Relaxed surfaces of PrPdTl (P-62m)

Miller indices refer to the conventional cell with roughly a = 7.9 Å, c = 4.0 Å. A slab's termination, or an adsorbate's site, needn't be the most stable one. Unless it was free, the lattice is the bulk crystal's, which may come from another functional.

A (11-21) slab (9 Pd, 9 Pr and 9 Tl atoms), relaxed in RPBE with the first 9 atoms held:
27
Lattice="9.0286 0 0 -1.8079 8.8457 0 0 0 22.6966" pbc="T T F"
Pd 1.804 2.21 10.635
Tl 7.183 8.799 10.693
Pr 5.079 6.223 11.164
Tl 4.587 2.74 11.319
Tl 1.766 5.042 11.319
Pr 7.891 3.11 11.797
Pr 1.467 8.354 11.797
Pd 6.319 0.367 12.062
Pd -0.906 6.264 12.062
Tl 5.353 6.558 7.725
Pd 7.122 8.724 7.932
Tl 2.738 0.504 8.223
Tl -0.055 2.783 8.223
Pr 3.24 3.969 8.519
Pr 6.07 0.824 8.998
Pr -0.408 6.112 8.998
Pd 6.272 4.038 9.199
Pd 2.7 6.954 9.199
Pd 3.623 4.438 13.477
Tl 1.799 2.204 13.799
Pr 6.925 8.483 13.896
Pr 5.097 1.765 14.446
Tl 6.306 5.049 14.396
Pr 0.708 5.347 14.446
Tl 3.684 7.189 14.396
Pd 8.039 2.675 14.642
Pd 1.011 8.412 14.642

A (11-21) slab (9 Pd, 9 Pr and 9 Tl atoms), relaxed in RPBE with the first 14 atoms held:
27
Lattice="9.0286 0 0 -1.8079 8.8457 0 0 0 22.6966" pbc="T T F"
Tl 5.353 6.558 6.475
Pd 7.122 8.724 6.682
Tl 2.738 0.504 6.973
Tl -0.055 2.783 6.973
Pr 3.24 3.969 7.269
Pr 6.07 0.824 7.748
Pr -0.408 6.112 7.748
Pd 6.272 4.038 7.949
Pd 2.7 6.954 7.949
Pd 1.804 2.21 9.385
Tl 7.183 8.799 9.443
Pr 5.079 6.223 9.914
Tl 4.587 2.74 10.069
Tl 1.766 5.042 10.069
Pr 7.932 3.098 10.458
Pr 1.447 8.392 10.458
Pd 6.321 0.369 10.8
Pd -0.904 6.267 10.8
Pd 3.621 4.436 12.22
Tl 1.798 2.202 12.531
Pr 6.922 8.48 12.64
Tl 6.311 5.036 13.115
Tl 3.67 7.192 13.115
Pr 5.095 1.756 13.176
Pr 0.7 5.343 13.176
Pd 8.037 2.67 13.329
Pd 1.007 8.409 13.329

A (11-21) slab with C added as an adsorbate (1 C, 9 Pd, 9 Pr and 9 Tl atoms), relaxed in RPBE with the first 15 atoms held:
28
Lattice="9.0286 0 0 -1.8079 8.8457 0 0 0 22.6966" pbc="T T F"
Pd 8.039 2.675 6.805
Pd 1.011 8.412 6.805
Pr 5.097 1.765 7
Pr 0.708 5.347 7
Tl 6.306 5.049 7.05
Tl 3.684 7.189 7.05
Tl 1.799 2.204 7.648
Pr 6.925 8.483 7.55
Pd 3.623 4.438 7.969
Pd 6.319 0.367 9.385
Pd -0.906 6.264 9.385
Pr 7.891 3.11 9.65
Pr 1.467 8.354 9.65
Tl 4.587 2.74 10.128
Tl 1.766 5.042 10.128
Pr 5.086 6.209 10.239
Pd 1.829 2.261 10.648
Tl 0.025 0.066 10.746
Pd 6.387 3.826 12.264
Pd 2.098 7.109 12.295
Pr -0.616 6.062 12.41
C 4.067 6.58 12.436
Pr 6.161 0.352 12.495
Pr 3.382 4.211 12.971
Tl 2.604 0.688 13.136
Tl 0.035 2.725 13.208
Pd 7.101 8.596 13.578
Tl 5.659 6.267 14.323

A (11-21) slab with C added as an adsorbate (1 C, 9 Pd, 9 Pr and 9 Tl atoms), relaxed in RPBE with the first 15 atoms held:
28
Lattice="9.0286 0 0 -1.8079 8.8457 0 0 0 22.6966" pbc="T T F"
Pd 8.039 2.675 6.805
Pd 1.011 8.412 6.805
Pr 5.097 1.765 7
Pr 0.708 5.347 7
Tl 6.306 5.049 7.05
Tl 3.684 7.189 7.05
Tl 1.799 2.204 7.648
Pr 6.925 8.483 7.55
Pd 3.623 4.438 7.969
Pd 6.319 0.367 9.385
Pd -0.906 6.264 9.385
Pr 7.891 3.11 9.65
Pr 1.467 8.354 9.65
Tl 4.587 2.74 10.128
Tl 1.766 5.042 10.128
Pr 5.02 6.255 10.131
Pd 1.849 2.195 10.764
Tl -1.748 8.817 10.761
C 7.55 3.297 12.174
Pd 2.637 6.93 12.212
Pd 5.803 4.318 12.292
Pr -0.498 5.738 12.411
Pr 6.292 1.097 12.46
Pr 3.092 4.005 12.987
Tl 2.893 0.376 13.232
Pd 7.253 8.544 13.528
Tl 0.263 2.516 13.601
Tl 5.176 6.744 13.69

A (11-21) slab with C added as an adsorbate (1 C, 9 Pd, 9 Pr and 9 Tl atoms), relaxed in RPBE with the first 15 atoms held:
28
Lattice="9.0286 0 0 -1.8079 8.8457 0 0 0 22.6966" pbc="T T F"
Pd 8.039 2.675 6.805
Pd 1.011 8.412 6.805
Pr 5.097 1.765 7
Pr 0.708 5.347 7
Tl 6.306 5.049 7.05
Tl 3.684 7.189 7.05
Tl 1.799 2.204 7.648
Pr 6.925 8.483 7.55
Pd 3.623 4.438 7.969
Pd 6.319 0.367 9.385
Pd -0.906 6.264 9.385
Pr 7.891 3.11 9.65
Pr 1.467 8.354 9.65
Tl 4.587 2.74 10.128
Tl 1.766 5.042 10.128
Pr 5.054 6.191 10.199
Pd 1.801 2.206 10.673
Tl 0.011 0.014 10.763
Pd 6.177 4.167 12.27
Pd 2.846 6.886 12.27
Pr 6.072 0.759 12.368
Pr -0.472 6.101 12.368
C 4.45 5.451 12.535
Pr 2.989 3.662 13.082
Tl 2.85 0.254 13.224
Tl -0.322 2.844 13.224
Pd 7.209 8.831 13.523
Tl 5.491 6.727 14.318

A (11-21) slab with C added as an adsorbate (1 C, 9 Pd, 9 Pr and 9 Tl atoms), relaxed in RPBE with the first 14 atoms held:
28
Lattice="9.0286 0 0 -1.8079 8.8457 0 0 0 22.6966" pbc="T T F"
Tl 5.353 6.558 6.475
Pd 7.122 8.724 6.682
Tl 2.738 0.504 6.973
Tl -0.055 2.783 6.973
Pr 3.24 3.969 7.269
Pr 6.07 0.824 7.748
Pr -0.408 6.112 7.748
Pd 6.272 4.038 7.949
Pd 2.7 6.954 7.949
Pd 1.804 2.21 9.385
Tl 7.183 8.799 9.443
Pr 5.079 6.223 9.914
Tl 4.587 2.74 10.069
Tl 1.766 5.042 10.069
Pr 7.961 3.138 10.466
Pr 1.438 8.411 10.512
Pd -0.899 6.242 10.732
Pd 6.334 0.386 10.788
Pd 3.678 4.542 12.188
C 0.008 7.423 12.37
Tl 1.865 2.313 12.566
Pr 6.984 8.591 12.743
Tl 6.349 5.126 13.149
Pr 5.199 1.848 13.186
Tl 3.764 7.271 13.167
Pd 8.081 2.803 13.362
Pr 0.803 5.44 13.364
Pd 1.252 8.668 13.562

A (11-21) slab (9 Pd, 9 Pr and 9 Tl atoms), relaxed in RPBE with the first 15 atoms held:
27
Lattice="9.0286 0 0 -1.8079 8.8457 0 0 0 22.6966" pbc="T T F"
Pd 8.039 2.675 6.805
Pd 1.011 8.412 6.805
Pr 5.097 1.765 7
Pr 0.708 5.347 7
Tl 6.306 5.049 7.05
Tl 3.684 7.189 7.05
Tl 1.799 2.204 7.648
Pr 6.925 8.483 7.55
Pd 3.623 4.438 7.969
Pd 6.319 0.367 9.385
Pd -0.906 6.264 9.385
Pr 7.891 3.11 9.65
Pr 1.467 8.354 9.65
Tl 4.587 2.74 10.128
Tl 1.766 5.042 10.128
Pr 5.056 6.193 10.177
Tl 0.015 0.018 10.722
Pd 1.811 2.218 10.69
Pd 6.273 4.038 12.223
Pd 2.702 6.954 12.22
Pr 6.072 0.808 12.422
Pr -0.425 6.11 12.421
Pr 3.237 3.967 12.91
Tl 2.72 0.521 13.192
Tl -0.037 2.772 13.194
Pd 7.106 8.709 13.484
Tl 5.344 6.544 13.671

A (11-21) slab with CH3 added as an adsorbate (1 C, 3 H, 9 Pd, 9 Pr and 9 Tl atoms), relaxed in RPBE with the first 15 atoms held:
31
Lattice="9.0286 0 0 -1.8079 8.8457 0 0 0 22.6966" pbc="T T F"
Pd 8.039 2.675 6.805
Pd 1.011 8.412 6.805
Pr 5.097 1.765 7
Pr 0.708 5.347 7
Tl 6.306 5.049 7.05
Tl 3.684 7.189 7.05
Tl 1.799 2.204 7.648
Pr 6.925 8.483 7.55
Pd 3.623 4.438 7.969
Pd 6.319 0.367 9.385
Pd -0.906 6.264 9.385
Pr 7.891 3.11 9.65
Pr 1.467 8.354 9.65
Tl 4.587 2.74 10.128
Tl 1.766 5.042 10.128
Pr 5.032 6.226 10.178
Tl 8.976 0.045 10.723
Pd 1.84 2.219 10.705
Pd 6.346 4.163 12.103
Pd 2.683 7.015 12.205
Pr -0.399 6.117 12.399
Pr 5.971 0.985 12.618
Tl 2.527 0.437 13.011
Pr 3.367 3.906 12.999
Tl 0.01 2.846 13.188
Pd 6.954 8.836 13.492
Tl 5.321 6.624 13.626
C 4.691 2.325 14.718
H 5.237 3.237 15.04
H 5.224 1.495 15.225
H 3.707 2.329 15.235

A (11-21) slab with CH3 added as an adsorbate (1 C, 3 H, 9 Pd, 9 Pr and 9 Tl atoms), relaxed in RPBE with the first 14 atoms held:
31
Lattice="9.0286 0 0 -1.8079 8.8457 0 0 0 22.6966" pbc="T T F"
Tl 5.353 6.558 6.475
Pd 7.122 8.724 6.682
Tl 2.738 0.504 6.973
Tl -0.055 2.783 6.973
Pr 3.24 3.969 7.269
Pr 6.07 0.824 7.748
Pr -0.408 6.112 7.748
Pd 6.272 4.038 7.949
Pd 2.7 6.954 7.949
Pd 1.804 2.21 9.385
Tl 7.183 8.799 9.443
Pr 5.079 6.223 9.914
Tl 4.587 2.74 10.069
Tl 1.766 5.042 10.069
Pr 7.954 3.055 10.441
Pr 1.45 8.407 10.463
Pd 6.329 0.355 10.774
Pd -0.919 6.236 10.77
Pd 3.557 4.44 12.22
Tl 1.822 2.18 12.54
Pr 6.987 8.413 12.709
Tl 6.259 4.901 12.951
Tl 3.627 7.193 13.045
Pr 5.079 1.659 13.165
Pr 0.614 5.383 13.22
Pd 8.056 2.613 13.3
Pd 0.917 8.349 13.427
C -0.445 7.396 15.074
H -1.518 7.649 15.222
H -0.399 6.357 15.474
H 0.085 8.002 15.829
